Relaxed structures from a DFT study of rutile TiO2 with 1 Ge for Ti in 8 formula units; (001) film at -2% biaxial strain

They can include metastable forms, forms that only their symmetry keeps from distorting, and reference structures, such as a clean host or a free molecule. Many lattices were held, and may come from another functional. Learned potentials proposed many of the starting structures, and made any amorphous part.

A crystal, started in the rutile structure (GeTi7O16), loosely relaxed in PBEsol while clamped as a (001) film:
{"group": "Imm2", "cell": {"a": 6.326, "b": 11.908, "c": 6.357}, "sites": [["Ge", "2a", 0, 0, 0.4996], ["O", "4c", 0.197, 0, 0.9982], ["O", "4c", 0.1991, 0.5, 0.0004], ["O", "4d", 0, 0.1206, 0.3054], ["O", "4d", 0, 0.1206, 0.6932], ["O", "4d", 0, 0.3726, 0.304], ["O", "4d", 0, 0.3755, 0.6949], ["O", "8e", 0.1956, 0.2499, 0.9982], ["Ti", "2b", 0, 0.5, 0.4873], ["Ti", "4d", 0, 0.1242, 0.0072], ["Ti", "4d", 0, 0.2503, 0.5137], ["Ti", "4d", 0, 0.3749, 0.0007]]}

A crystal, started in the rutile structure (GeTi7O16), relaxed in PBEsol while clamped as a (001) film:
{"group": "C2/m", "cell": {"a": 13.494, "b": 6.326, "c": 6.357, "beta": 118.05}, "sites": [["Ge", "2b", 0, 0.5, 0], ["O", "4g", 0, 0.1991, 0], ["O", "4h", 0, 0.3031, 0.5], ["O", "4i", 0.1202, 0.5, 0.315], ["O", "4i", 0.121, 0.5, 0.9282], ["O", "4i", 0.1247, 0, 0.4268], ["O", "4i", 0.127, 0, 0.8199], ["O", "8j", 0.2498, 0.3044, 0.7489], ["Ti", "2c", 0, 0, 0.5], ["Ti", "4i", 0.1243, 0.5, 0.6345], ["Ti", "4i", 0.125, 0, 0.1148], ["Ti", "4i", 0.2498, 0, 0.7312]]}

A crystal, started in the rutile structure (GeTi7O16), relaxed in r2SCAN+rVV10 while clamped as a (001) film:
{"group": "C2/m", "cell": {"a": 13.516, "b": 6.316, "c": 6.336, "beta": 117.92}, "sites": [["Ge", "2b", 0, 0.5, 0], ["O", "4g", 0, 0.1999, 0], ["O", "4h", 0, 0.3029, 0.5], ["O", "4i", 0.1201, 0.5, 0.3145], ["O", "4i", 0.1204, 0.5, 0.9273], ["O", "4i", 0.1255, 0, 0.4285], ["O", "4i", 0.1266, 0, 0.8209], ["O", "8j", 0.2498, 0.3043, 0.7494], ["Ti", "2c", 0, 0, 0.5], ["Ti", "4i", 0.1242, 0.5, 0.63], ["Ti", "4i", 0.1248, 0, 0.1191], ["Ti", "4i", 0.2497, 0.5, 0.2603]]}

A crystal, started in the rutile structure (GeTi7O16), relaxed in LDA while clamped as a (001) film:
{"group": "C2/m", "cell": {"a": 13.397, "b": 6.276, "c": 6.288, "beta": 117.96}, "sites": [["Ge", "2b", 0, 0.5, 0], ["O", "4g", 0, 0.1996, 0], ["O", "4h", 0, 0.3028, 0.5], ["O", "4i", 0.1201, 0.5, 0.3152], ["O", "4i", 0.1209, 0.5, 0.9276], ["O", "4i", 0.125, 0, 0.4276], ["O", "4i", 0.1269, 0, 0.8207], ["O", "8j", 0.2499, 0.3042, 0.749], ["Ti", "2c", 0, 0, 0.5], ["Ti", "4i", 0.1244, 0.5, 0.6305], ["Ti", "4i", 0.1249, 0, 0.1187], ["Ti", "4i", 0.2499, 0, 0.7378]]}
